Relaxed point defects in La2Mo3O12 (C2/c)

Each is one defect in a periodic cell, named by the atoms that it adds and removes. Nearby atoms may have rearranged, and its site needn't be the most stable one. Unless it was free, the lattice is the bulk crystal's, which may come from another functional.

La in place of one O atom (La13Mo18O71, charge +3), loosely relaxed in r2SCAN:
102
Lattice="0 11.9098 0 3.7726 0 -11.4288 -11.3906 5.9549 0.0007" pbc="T T T"
O -1.447 6.461 -11.056
O -4.642 15.071 -11.064
O -0.681 9.398 -11.039
O -5.195 12.338 -11.006
O 2.432 12.483 -10.959
O -7.853 9.665 -10.69
Mo -6.743 13.268 -10.652
Mo 0.893 1.493 -10.614
Mo -2.929 7.42 -10.632
O -4.397 6.491 -10.356
La -6.691 7.399 -10.351
La 0.709 7.543 -10.397
O -0.614 12.502 -10.404
La -2.949 13.344 -10.379
O -1.447 3.486 -10.099
O 2.945 6.588 -10.095
O 2.387 9.475 -10.095
O -5.095 9.37 -10.013
O 1.152 2.3 -9.074
O -2.554 8.207 -9.098
O 0.295 5.492 -9.037
O -6.48 13.989 -9.045
O -7.225 5.431 -8.938
O -3.393 11.424 -8.945
Mo -1.013 4.423 -8.618
Mo -4.711 10.354 -8.552
Mo 2.809 10.365 -8.574
O -2.372 5.429 -8.224
O -6.098 11.332 -8.17
O 1.472 11.418 -8.203
O -7.011 8.271 -8.084
O 0.714 8.348 -8.051
O -3.15 14.228 -8.082
O -0.556 3.51 -7.108
O -4.273 9.431 -7.059
O -8.162 15.379 -7.074
O -5.192 6.58 -6.854
O -9.017 12.416 -6.894
La 0.918 1.433 -6.779
La -2.883 7.383 -6.803
O -1.415 12.528 -6.761
La -6.626 13.327 -6.784
Mo 0.955 7.421 -6.59
Mo -6.685 7.461 -6.563
Mo -2.897 13.439 -6.534
O -0.526 6.419 -6.299
O -8.183 6.488 -6.178
O -4.337 12.393 -6.162
O -1.215 9.132 -6.084
O -9.071 9.347 -6.098
O -5.06 15.112 -6.129
O -6.389 8.652 -5.307
O -2.537 2.686 -5.236
O -3.217 5.401 -5.248
O 0.553 11.296 -5.239
O -7.099 11.384 -5.198
O 1.362 8.413 -5.124
Mo -4.681 4.366 -4.862
La -0.972 4.446 -4.834
Mo -0.897 10.298 -4.822
Mo -8.598 10.446 -4.834
La -4.778 10.394 -4.695
La -8.464 16.42 -4.736
O -6.164 5.278 -4.614
O 1.323 5.503 -4.471
O -2.381 11.155 -4.52
O -3.323 8.345 -4.343
O -7.039 14.312 -4.278
O 0.416 2.449 -4.227
O -1.383 6.5 -3.356
O -4.405 3.581 -3.313
O -9.106 6.365 -3.251
O -0.553 9.419 -3.276
O -8.351 9.576 -3.342
O -5.358 12.286 -3.183
Mo -2.875 7.398 -2.9
La 0.914 7.399 -2.875
Mo 0.914 1.412 -2.834
Mo -6.678 13.349 -2.822
O -4.182 6.32 -2.557
O -0.447 12.276 -2.525
O -8.191 12.426 -2.491
O -5.062 9.599 -2.386
O -9.004 15.374 -2.444
O 0.432 5.304 -1.543
O -2.512 8.385 -1.453
O -6.254 14.318 -1.385
O -10.115 8.281 -1.328
O -7.148 5.183 -1.185
O -3.308 11.403 -1.212
La -4.679 4.447 -1.027
La -8.591 10.328 -0.991
La -1.078 10.483 -0.996
Mo -4.811 10.514 -0.913
Mo -8.649 16.254 -0.899
O -6.359 11.436 -0.588
O -11.007 14.278 -0.628
O -2.371 5.598 -0.527
O -7.033 8.568 -0.487
O -10.111 17.244 -0.519
O -3.1 2.701 -0.43
Mo -0.64 5.204 -0.028

La in place of one O atom (La13Mo18O71, charge +5), loosely relaxed in r2SCAN:
102
Lattice="0 11.9098 0 3.7726 0 -11.4288 -11.3906 5.9549 0.0007" pbc="T T T"
O -0.692 9.238 -10.999
O -4.447 15.203 -10.966
O -1.345 6.508 -10.893
O -5.202 12.41 -10.87
O 2.454 12.494 -10.852
O 3.226 3.487 -10.779
Mo -2.842 7.517 -10.559
Mo 1.009 1.618 -10.493
La -6.58 7.41 -10.479
Mo -6.717 13.331 -10.489
La 0.865 7.534 -10.441
La -2.895 13.418 -10.376
O -4.307 6.571 -10.294
O -0.472 12.666 -10.217
O 3.178 6.422 -10.054
O -1.415 3.568 -10.037
O 2.51 9.65 -9.96
O -5.193 9.498 -9.926
O 0.522 5.418 -8.963
O -2.622 8.354 -9.03
O -6.395 14.191 -9.003
O 1.34 2.476 -8.918
O -3.516 11.528 -8.833
Mo -0.986 4.507 -8.587
La 2.772 4.518 -8.566
O -7.236 5.863 -8.559
Mo -4.792 10.431 -8.457
Mo -8.588 16.532 -8.476
O -2.259 5.619 -8.223
O 1.337 11.437 -8.162
O 0.621 8.237 -8.094
O -6.31 11.337 -8.086
O -3.212 14.324 -8.103
O -7.074 8.433 -8.039
O -0.643 3.538 -7.124
O -8.186 15.502 -7.082
O -5.174 6.581 -7.034
O -4.361 9.498 -6.981
Mo -6.795 7.152 -6.855
O -8.942 12.408 -6.934
O -1.529 12.543 -6.849
La 0.703 1.399 -6.692
La -2.81 7.495 -6.745
La -6.646 13.459 -6.664
Mo 0.971 7.429 -6.577
Mo -2.984 13.498 -6.581
O -8.345 6.462 -6.23
O -9.127 9.557 -6.204
O -4.422 12.44 -6.201
O -5.059 15.181 -6.202
O -0.397 6.353 -6.102
O -1.175 9.118 -6.082
O -2.588 2.688 -5.254
O -3.291 5.469 -5.297
O -6.624 8.386 -5.31
O 1.425 8.507 -5.283
O -6.98 11.167 -5.158
O 0.569 11.314 -5.237
Mo -4.782 4.49 -4.958
Mo -7.89 9.688 -4.958
O -6.282 5.431 -4.89
Mo -0.861 10.298 -4.809
La -1.106 4.414 -4.647
La -4.506 10.536 -4.575
La -8.575 16.395 -4.558
O -2.299 11.278 -4.533
O 0.425 2.439 -4.382
O -3.228 8.413 -4.308
O -7.086 14.365 -4.319
O -4.59 3.753 -3.383
O -8.565 9.601 -3.367
O -0.528 9.539 -3.271
O -5.27 12.442 -3.255
O -1.521 6.348 -3.22
O -9.152 6.53 -3.228
Mo 0.886 1.595 -2.833
Mo -2.839 7.432 -2.837
Mo -6.631 13.437 -2.824
O -4.235 6.472 -2.466
O -5.16 9.656 -2.405
O -7.954 12.374 -2.437
O -0.409 12.431 -2.414
O -1.141 3.582 -2.318
O -8.882 15.553 -2.297
O -2.426 8.405 -1.373
O -10.062 8.46 -1.313
O -6.195 14.372 -1.344
O -7.076 5.369 -1.124
O -3.313 11.293 -1.104
O -10.914 11.414 -1.073
La -4.771 4.534 -1.048
La -8.53 10.496 -0.982
La -0.962 10.461 -1.018
Mo -0.948 4.484 -0.827
Mo -4.806 10.409 -0.844
Mo -8.552 16.38 -0.786
O -2.412 5.482 -0.514
O -10.085 5.407 -0.393
O -7.031 8.657 -0.406
O -6.237 11.433 -0.403
O -3.069 2.778 -0.334
O -10.942 14.441 -0.311

La in place of one O atom (La13Mo18O71, charge +2, atomic moments summing to 0.9 μB), loosely relaxed in r2SCAN:
102
Lattice="0 11.9098 0 3.7726 0 -11.4288 -11.3906 5.9549 0.0007" pbc="T T T"
O -0.691 9.357 -11.056
O -1.456 6.46 -11.045
O -5.118 12.295 -10.988
O 2.449 12.486 -10.971
O -4.664 15.018 -11.045
O -7.793 9.686 -10.724
Mo 0.91 1.484 -10.617
Mo -2.922 7.442 -10.62
Mo -6.709 13.237 -10.64
La -6.692 7.42 -10.352
La 0.756 7.511 -10.4
O -0.584 12.481 -10.401
La -2.938 13.312 -10.399
O -4.389 6.52 -10.328
O -1.445 3.48 -10.099
O 2.33 9.496 -10.107
O 2.924 6.534 -10.042
O -5.063 9.362 -9.997
O 1.169 2.293 -9.075
O -2.537 8.225 -9.083
O 0.272 5.484 -9.02
O -6.721 14.089 -9.008
O -7.22 5.409 -8.948
O -3.328 11.412 -8.925
Mo -1.033 4.413 -8.613
Mo 2.828 10.327 -8.571
Mo -4.676 10.37 -8.556
O -2.396 5.418 -8.217
O -6.056 11.365 -8.196
O 1.509 11.406 -8.2
O -7.024 8.269 -8.08
O -3.152 14.236 -8.095
O 0.727 8.344 -8.04
O -0.564 3.502 -7.104
O -4.274 9.439 -7.057
O -8.184 15.417 -7.007
O -5.197 6.574 -6.861
O -9.035 12.415 -6.862
La 0.93 1.43 -6.786
La -2.886 7.387 -6.806
O -1.402 12.541 -6.775
La -6.651 13.367 -6.849
Mo 0.939 7.425 -6.571
Mo -6.686 7.46 -6.561
Mo -2.889 13.448 -6.547
O -0.548 6.419 -6.296
O -8.184 6.5 -6.163
O -4.327 12.41 -6.175
O -1.214 9.134 -6.101
O -9.082 9.352 -6.094
O -5.065 15.139 -6.13
O -6.38 8.647 -5.306
O -2.54 2.692 -5.242
O -3.222 5.407 -5.243
O 0.547 11.303 -5.24
O -7.102 11.388 -5.213
O 1.336 8.425 -5.11
Mo -4.689 4.379 -4.855
La -0.971 4.454 -4.825
Mo -0.901 10.298 -4.834
Mo -8.608 10.465 -4.839
La -4.787 10.405 -4.711
La -8.474 16.418 -4.724
O -6.17 5.295 -4.604
O 1.307 5.509 -4.469
O -2.385 11.162 -4.548
O -3.332 8.345 -4.365
O -7.029 14.328 -4.278
O 0.397 2.446 -4.221
O -1.406 6.498 -3.359
O -4.409 3.584 -3.311
O -9.097 6.384 -3.263
O -0.576 9.423 -3.288
O -8.352 9.596 -3.349
O -5.345 12.291 -3.199
Mo -2.901 7.396 -2.914
Mo 0.912 1.409 -2.833
La 0.894 7.406 -2.829
Mo -6.668 13.353 -2.832
O -4.213 6.318 -2.577
O -0.429 12.252 -2.513
O -8.178 12.432 -2.504
O -8.99 15.382 -2.456
O -5.057 9.583 -2.418
O 0.448 5.321 -1.558
O -2.544 8.387 -1.477
O -6.246 14.314 -1.387
O -10.11 8.273 -1.33
O -3.287 11.359 -1.213
O -7.152 5.142 -1.134
La -4.658 4.458 -1.013
La -8.608 10.352 -0.978
La -1.033 10.42 -0.976
Mo -4.795 10.479 -0.93
Mo -8.658 16.212 -0.88
O -11.018 14.283 -0.687
O -6.328 11.424 -0.608
O -2.388 5.615 -0.533
O -7.037 8.571 -0.49
O -10.085 17.243 -0.5
O -3.101 2.689 -0.434
Mo -0.627 5.245 -0.029

La in place of one O atom (La13Mo18O71, charge +4, atomic moments summing to 0.9 μB), loosely relaxed in r2SCAN:
102
Lattice="0 11.9098 0 3.7726 0 -11.4288 -11.3906 5.9549 0.0007" pbc="T T T"
O -1.403 6.439 -11.044
O -0.621 9.347 -11.038
O -5.212 12.339 -10.96
O 2.451 12.453 -10.976
O -4.748 14.944 -10.979
O 3.274 3.536 -10.768
Mo 0.9 1.442 -10.634
Mo -2.888 7.403 -10.599
Mo -6.399 13.692 -10.566
O 3.367 6.49 -10.372
La 0.778 7.547 -10.393
O -0.574 12.402 -10.389
La -2.855 13.271 -10.36
O -4.378 6.526 -10.284
La -6.686 7.395 -10.335
O -1.441 3.478 -10.101
O 2.415 9.438 -10.111
O -5.2 9.437 -10.031
O 1.132 2.278 -9.106
O 0.388 5.485 -9.081
O -2.512 8.228 -9.094
O -6.569 14.33 -8.959
O -7.212 5.413 -8.938
O -3.39 11.38 -8.946
Mo -0.96 4.449 -8.659
Mo 2.828 10.339 -8.576
Mo -4.771 10.396 -8.558
O -2.307 5.472 -8.26
O 1.499 11.406 -8.237
O -6.093 11.455 -8.152
O -7.022 8.298 -8.087
O 0.72 8.369 -8.092
O -3.241 14.181 -8.108
O -0.55 3.519 -7.158
O -4.34 9.443 -7.086
O -8.204 15.4 -7.028
O -9.028 12.465 -6.883
La 0.912 1.43 -6.809
O -5.211 6.591 -6.844
La -2.902 7.399 -6.821
O -1.427 12.543 -6.806
La -6.647 13.356 -6.701
Mo -6.695 7.489 -6.564
Mo 0.942 7.473 -6.6
Mo -2.919 13.431 -6.553
O -0.514 6.443 -6.321
O -8.191 6.514 -6.189
O -1.215 9.132 -6.12
O -9.105 9.359 -6.084
O -4.358 12.409 -6.117
O -5.112 15.167 -6.126
O -2.559 2.714 -5.293
O -6.406 8.672 -5.298
O 0.539 11.31 -5.258
O -3.229 5.428 -5.244
O -7.126 11.394 -5.17
O 1.328 8.449 -5.117
Mo -4.7 4.399 -4.854
La -0.98 4.451 -4.896
Mo -0.899 10.295 -4.851
Mo -8.621 10.441 -4.809
La -4.788 10.396 -4.688
La -8.477 16.462 -4.748
O -6.175 5.314 -4.565
O -2.379 11.158 -4.558
O 1.307 5.5 -4.433
O -3.32 8.341 -4.348
O -7.068 14.296 -4.273
O 0.38 2.478 -4.206
O -4.426 3.572 -3.325
O -9.098 6.417 -3.275
O -1.376 6.456 -3.338
O -0.579 9.416 -3.295
O -8.366 9.561 -3.323
O -5.388 12.277 -3.154
Mo -2.873 7.371 -2.92
La 0.885 7.432 -2.884
Mo 0.923 1.449 -2.827
Mo -6.71 13.338 -2.812
O -4.161 6.283 -2.548
O -0.405 12.277 -2.498
O -8.222 12.425 -2.464
O -8.971 15.4 -2.473
O -5.049 9.567 -2.374
O 0.403 5.259 -1.417
O -2.482 8.3 -1.441
O -6.322 14.318 -1.362
O -10.095 8.297 -1.305
O -3.297 11.369 -1.236
O -7.207 5.126 -1.052
La -4.737 4.39 -1.042
La -8.519 10.308 -0.975
La -1.069 10.452 -1.021
Mo -4.782 10.473 -0.903
Mo -8.693 16.176 -0.881
O -10.895 14.397 -0.719
O -6.331 11.403 -0.576
O -3.184 2.609 -0.47
O -2.418 5.393 -0.496
O -10.069 17.23 -0.507
O -7.002 8.556 -0.45
Mo -0.724 5.09 -0.054

La in place of one Mo atom (La13Mo17O72, charge -3), loosely relaxed in r2SCAN:
102
Lattice="0 11.9098 0 3.7726 0 -11.4288 -11.3906 5.9549 0.0007" pbc="T T T"
O -4.48 15.091 -11.066
O -1.403 6.428 -10.96
O -0.648 9.178 -10.996
O -5.229 12.423 -10.96
O 2.411 12.424 -10.957
O 3.07 3.29 -10.948
Mo 0.913 1.499 -10.63
Mo -2.854 7.447 -10.57
Mo -6.706 13.421 -10.591
La -2.892 13.328 -10.536
La -6.686 7.421 -10.381
O -0.555 12.478 -10.35
O -4.329 6.549 -10.266
La 0.881 7.374 -10.259
O -1.498 3.475 -10.22
O 3.209 6.566 -10.235
O 2.35 9.428 -9.994
O -5.14 9.491 -10.02
O 1.131 2.337 -9.114
O -6.393 14.28 -9.094
O 0.249 5.313 -9.026
O -7.174 5.416 -9.004
O -2.54 8.285 -9.05
O -3.417 11.509 -8.992
Mo -1.134 4.339 -8.646
Mo -4.76 10.47 -8.564
Mo -8.54 16.346 -8.557
O -2.437 5.43 -8.266
O -6.777 8.33 -8.169
O 1.509 11.448 -8.217
O -6.139 11.467 -8.177
O -2.994 14.337 -8.245
O 0.774 7.798 -7.928
O -0.635 3.467 -7.147
O -4.286 9.586 -7.079
O -8.138 15.439 -7.049
O -1.325 12.496 -6.877
La 1.036 1.49 -6.724
La -2.934 7.458 -6.745
La -6.578 13.452 -6.712
Mo -2.754 13.494 -6.695
O -8.735 12.438 -6.616
O -5.322 6.85 -6.533
Mo -6.864 7.754 -6.491
O -8.666 8.857 -6.455
O -4.204 12.492 -6.375
Mo 0.957 7.121 -6.255
O -8.038 6.375 -6.21
O -0.865 6.578 -6.23
O -5.108 15.334 -6.185
O -1.452 9.431 -6.149
O -2.543 2.693 -5.356
O 0.649 11.331 -5.288
O -3.321 5.496 -5.189
O 1.222 8.517 -5.236
O -6.382 8.957 -5.202
O 0.965 5.629 -4.958
La -8.384 10.522 -4.961
Mo -0.91 10.497 -4.881
O -6.476 11.897 -4.945
Mo -4.756 4.466 -4.811
La -1.011 4.517 -4.7
La -4.585 10.61 -4.669
La -8.523 16.391 -4.694
O 0.413 2.398 -4.475
O -2.293 11.518 -4.484
O -6.232 5.305 -4.375
O -3.261 8.394 -4.302
O -6.979 14.405 -4.313
O -0.662 9.621 -3.368
O -4.344 3.595 -3.332
O -8.982 6.58 -3.341
O -1.541 6.391 -3.15
O -9.118 9.418 -3.043
O -4.941 12.392 -2.987
Mo -6.525 13.165 -3.048
Mo -10.231 7.712 -2.894
Mo -2.885 7.449 -2.818
O -7.866 12.065 -2.667
O -0.151 0.619 -2.433
O -1.196 3.605 -2.359
O -4.262 6.437 -2.43
O -5.031 9.547 -2.395
O -9.023 15.578 -2.43
O -6.363 14.192 -1.553
O -2.433 8.414 -1.374
O -7.127 5.269 -1.161
La -4.792 4.441 -1.089
O -9.989 8.241 -1.078
La -0.904 10.526 -1.13
O -3.238 11.225 -1.099
La -8.635 10.31 -1.016
O -10.943 11.322 -1.044
Mo -4.747 10.338 -0.854
Mo -8.616 16.286 -0.877
Mo -1.019 4.429 -0.819
O -3.231 2.627 -0.508
O -2.518 5.409 -0.467
O -6.978 8.556 -0.456
O -6.238 11.297 -0.481
O -10.875 14.549 -0.455
O -10.047 5.35 -0.387

La in place of one Mo atom (La13Mo17O72, charge -2, atomic moments summing to 0.8 μB), loosely relaxed in r2SCAN:
102
Lattice="0 11.9098 0 3.7726 0 -11.4288 -11.3906 5.9549 0.0007" pbc="T T T"
O 3.099 3.276 -10.973
O -1.406 6.432 -10.956
O -0.656 9.164 -10.995
O 2.42 12.42 -10.974
O -4.49 15.083 -11.047
O -5.223 12.415 -10.927
Mo 0.924 1.501 -10.645
Mo -2.846 7.467 -10.565
Mo -6.706 13.421 -10.584
La -2.897 13.327 -10.502
La -6.688 7.416 -10.382
O -0.547 12.491 -10.353
O -4.327 6.576 -10.269
La 0.891 7.372 -10.28
O -1.49 3.479 -10.2
O 3.207 6.571 -10.23
O 2.364 9.435 -10.014
O -5.181 9.468 -9.978
O 1.155 2.327 -9.122
O -6.414 14.296 -9.09
O 0.277 5.335 -9.016
O -7.182 5.438 -8.97
O -2.538 8.297 -9.04
O -3.412 11.477 -8.973
Mo -1.109 4.359 -8.647
Mo -8.535 16.335 -8.56
Mo -4.774 10.468 -8.545
O -2.416 5.438 -8.25
O 1.506 11.427 -8.213
O -6.144 11.482 -8.178
O -3.041 14.319 -8.225
O -6.974 8.374 -8.11
O 0.787 7.848 -7.936
O -0.633 3.449 -7.165
O -4.35 9.554 -7.056
O -8.129 15.457 -7.038
O -1.356 12.485 -6.892
La 0.927 1.43 -6.779
La -2.9 7.466 -6.755
O -5.329 6.812 -6.654
La -6.572 13.452 -6.713
Mo -2.785 13.489 -6.678
O -8.704 8.978 -6.61
O -8.735 12.473 -6.607
Mo -6.839 7.69 -6.463
Mo 0.958 7.164 -6.279
O -4.218 12.471 -6.345
O -0.839 6.593 -6.233
O -1.439 9.401 -6.158
O -5.072 15.294 -6.182
O -8.109 6.447 -6.13
O -2.533 2.686 -5.345
O 0.634 11.33 -5.291
O -3.326 5.503 -5.216
O 1.2 8.542 -5.229
O -6.451 8.869 -5.162
O 0.975 5.618 -4.992
O -6.491 11.849 -4.963
Mo -0.907 10.461 -4.88
La -8.388 10.572 -4.919
Mo -4.735 4.448 -4.819
La -0.98 4.51 -4.712
La -4.59 10.595 -4.651
La -8.537 16.372 -4.661
O 0.558 2.406 -4.567
O -2.295 11.479 -4.496
O -6.221 5.297 -4.433
O -3.271 8.389 -4.308
O -6.981 14.394 -4.301
O -0.653 9.609 -3.356
O -4.33 3.603 -3.326
O -8.94 6.573 -3.298
O -1.541 6.382 -3.169
O -9.136 9.47 -3.033
O -4.94 12.427 -3.015
Mo -6.519 13.196 -3.009
Mo -10.191 7.712 -2.897
Mo -2.884 7.438 -2.827
O -7.852 12.078 -2.647
O -0.143 0.663 -2.492
O -1.113 3.587 -2.387
O -4.262 6.43 -2.44
O -5.056 9.563 -2.396
O -9.02 15.561 -2.417
O -6.351 14.217 -1.522
O -2.435 8.403 -1.38
La -4.793 4.447 -1.08
O -7.138 5.257 -1.143
O -9.93 8.214 -1.086
La -0.912 10.505 -1.121
O -3.249 11.215 -1.095
La -8.624 10.333 -0.985
O -10.934 11.334 -1.029
Mo -8.626 16.275 -0.861
Mo -1 4.418 -0.84
Mo -4.758 10.333 -0.846
O -3.214 2.636 -0.517
O -2.502 5.392 -0.494
O -6.233 11.316 -0.473
O -10.867 14.543 -0.457
O -10.06 5.348 -0.385
O -6.969 8.59 -0.441

La in place of one Mo atom (La13Mo17O72, charge -4, atomic moments summing to 0.9 μB), loosely relaxed in r2SCAN:
102
Lattice="0 11.9098 0 3.7726 0 -11.4288 -11.3906 5.9549 0.0007" pbc="T T T"
O -1.417 6.425 -10.978
O -0.654 9.169 -11.007
O -4.515 15.11 -11.025
O 3.064 3.28 -10.934
O -5.251 12.437 -10.946
O 2.425 12.428 -10.941
Mo 0.928 1.506 -10.623
Mo -2.855 7.453 -10.581
Mo -6.716 13.437 -10.566
La -2.886 13.352 -10.625
La -6.672 7.441 -10.377
O -0.539 12.483 -10.372
La 0.866 7.36 -10.275
O -1.492 3.481 -10.233
O -4.329 6.557 -10.25
O 3.196 6.578 -10.226
O 2.339 9.436 -9.996
O -5.136 9.517 -10.021
O 1.12 2.343 -9.1
O -2.526 8.287 -9.058
O -6.416 14.303 -9.071
O 0.23 5.309 -9.031
O -7.175 5.425 -8.998
O -3.408 11.537 -9.006
Mo -1.143 4.323 -8.645
Mo -4.75 10.502 -8.571
Mo -8.546 16.356 -8.56
O -2.441 5.416 -8.258
O -2.948 14.366 -8.267
O -6.782 8.344 -8.159
O -6.131 11.497 -8.181
O 1.505 11.461 -8.219
O 0.77 7.79 -7.943
O -0.617 3.474 -7.139
O -4.277 9.604 -7.091
O -8.16 15.449 -7.052
O -1.304 12.499 -6.893
La -2.944 7.469 -6.753
La 1.051 1.496 -6.707
La -6.577 13.477 -6.677
Mo -2.732 13.5 -6.727
O -8.736 12.449 -6.607
O -5.32 6.864 -6.528
Mo -6.867 7.773 -6.476
O -8.655 8.87 -6.425
O -4.186 12.511 -6.4
Mo 0.947 7.119 -6.265
O -8.029 6.385 -6.198
O -0.872 6.581 -6.237
O -1.448 9.426 -6.163
O -5.115 15.376 -6.214
O -2.543 2.694 -5.379
O 0.655 11.319 -5.291
O -3.313 5.501 -5.191
O 1.193 8.518 -5.247
O -6.373 8.963 -5.181
O 0.956 5.62 -4.973
O -6.433 11.894 -4.97
Mo -0.9 10.486 -4.89
La -8.363 10.559 -4.917
Mo -4.757 4.481 -4.822
La -1.009 4.5 -4.707
La -8.506 16.364 -4.671
La -4.567 10.626 -4.639
O 0.379 2.366 -4.481
O -2.271 11.524 -4.504
O -6.22 5.326 -4.357
O -3.251 8.381 -4.302
O -7.061 14.439 -4.329
O -4.344 3.562 -3.373
O -0.671 9.612 -3.37
O -8.995 6.578 -3.335
O -1.533 6.375 -3.156
O -9.173 9.411 -3.062
Mo -6.465 13.155 -3.079
Mo -10.25 7.704 -2.89
O -4.912 12.285 -2.903
Mo -2.883 7.426 -2.821
O -7.857 11.988 -2.67
O -0.169 0.605 -2.425
O -1.192 3.585 -2.368
O -4.254 6.404 -2.444
O -5.011 9.501 -2.385
O -9.069 15.585 -2.408
O -6.294 14.233 -1.475
O -2.427 8.381 -1.372
O -7.156 5.278 -1.155
La -4.843 4.373 -1.116
O -10 8.238 -1.082
La -8.626 10.361 -1.062
La -0.897 10.523 -1.13
O -3.202 11.192 -1.081
O -10.966 11.311 -1.036
Mo -4.737 10.335 -0.866
Mo -8.637 16.286 -0.859
Mo -1.032 4.405 -0.82
O -3.201 2.628 -0.509
O -2.521 5.39 -0.472
O -7 8.548 -0.469
O -6.235 11.258 -0.454
O -10.056 5.363 -0.366
O -10.881 14.557 -0.441

Mo in place of one O atom (La12Mo19O71, charge +2), loosely relaxed in r2SCAN:
102
Lattice="0 11.9098 0 3.7726 0 -11.4288 -11.3906 5.9549 0.0007" pbc="T T T"
O 3.11 3.205 -10.977
O -1.425 6.48 -10.955
O -0.632 9.253 -10.989
O 2.433 12.433 -10.956
O -5.18 12.502 -10.969
O -4.411 15.283 -10.981
Mo 0.958 1.568 -10.674
Mo -6.643 13.517 -10.606
Mo -2.904 7.468 -10.55
O 3.261 6.664 -10.402
La 0.897 7.396 -10.438
La -2.871 13.411 -10.373
O -4.381 6.547 -10.263
O -0.502 12.565 -10.327
La -6.716 7.355 -10.246
O -1.415 3.538 -10.084
O 2.316 9.455 -10.069
O -5.303 9.409 -9.914
O 1.21 2.392 -9.135
O -7.033 17.098 -9.063
O 0.391 5.466 -8.981
O -2.614 8.302 -9.029
O -3.475 11.425 -8.957
O -6.394 14.271 -9.039
Mo -0.981 4.465 -8.598
Mo -8.451 16.214 -8.586
Mo -4.821 10.411 -8.499
O -2.314 5.524 -8.237
O -6.201 11.429 -8.189
O 1.789 11.469 -8.052
O 0.816 8.088 -8.046
O -3.012 14.129 -8.013
O -7.276 7.648 -7.811
O -0.534 3.518 -7.111
O -8.156 15.223 -7.11
La 0.87 1.474 -6.959
O -4.462 9.442 -7.011
O -1.298 12.285 -6.933
La -2.768 7.472 -6.728
La -6.569 13.359 -6.74
O -8.946 12.196 -6.593
Mo 0.976 7.283 -6.505
Mo -2.775 13.205 -6.535
O -4.991 15.225 -6.275
O -0.565 6.414 -6.199
Mo -6.785 7.133 -6.216
O -1.269 9.321 -6.184
O -4.368 12.352 -6.244
O -4.9 6.621 -6.058
O -8.908 9.269 -6.127
O -6.758 5.266 -5.656
O -3.064 5.162 -5.446
Mo -4.816 4.748 -5.315
O 1.257 8.468 -5.25
O -2.326 2.38 -5.244
O -6.945 11.431 -5.211
O 0.598 11.44 -5.234
O -6.436 8.476 -4.862
Mo -0.955 10.51 -4.936
Mo -8.594 10.714 -4.914
La -0.979 4.371 -4.666
O -2.458 11.421 -4.677
La -8.687 16.242 -4.691
Mo -8.304 8.178 -4.551
La -4.747 10.444 -4.607
O 1.246 5.418 -4.413
O -7.092 14.313 -4.391
O -3.215 8.443 -4.308
O 0.865 2.433 -4.218
O -5.023 4.308 -3.636
O -0.697 9.69 -3.409
O -1.595 6.32 -3.276
O -8.876 6.607 -3.338
O -8.112 9.833 -3.301
O -5.279 12.417 -3.22
Mo -6.655 13.431 -2.877
Mo -2.817 7.484 -2.836
Mo -10.434 7.391 -2.688
O -0.46 12.374 -2.554
O -8.014 12.421 -2.46
O -1.176 3.47 -2.402
O -4.239 6.602 -2.384
O -8.818 15.54 -2.392
O -5.053 9.589 -2.331
O -2.301 8.39 -1.357
O -6.2 14.414 -1.436
O -10.031 8.356 -1.273
O -7.124 5.393 -1.179
La -4.792 4.555 -1.11
O -10.905 11.188 -1.1
O -3.282 11.317 -1.138
La -0.979 10.448 -1.03
La -8.529 10.505 -0.974
Mo -0.996 4.332 -0.861
Mo -8.581 16.385 -0.864
Mo -4.767 10.426 -0.815
O -10.037 5.601 -0.687
O -3.204 2.694 -0.544
O -2.45 5.378 -0.539
O -7.059 8.628 -0.386
O -6.255 11.422 -0.445
O -10.702 14.746 -0.418
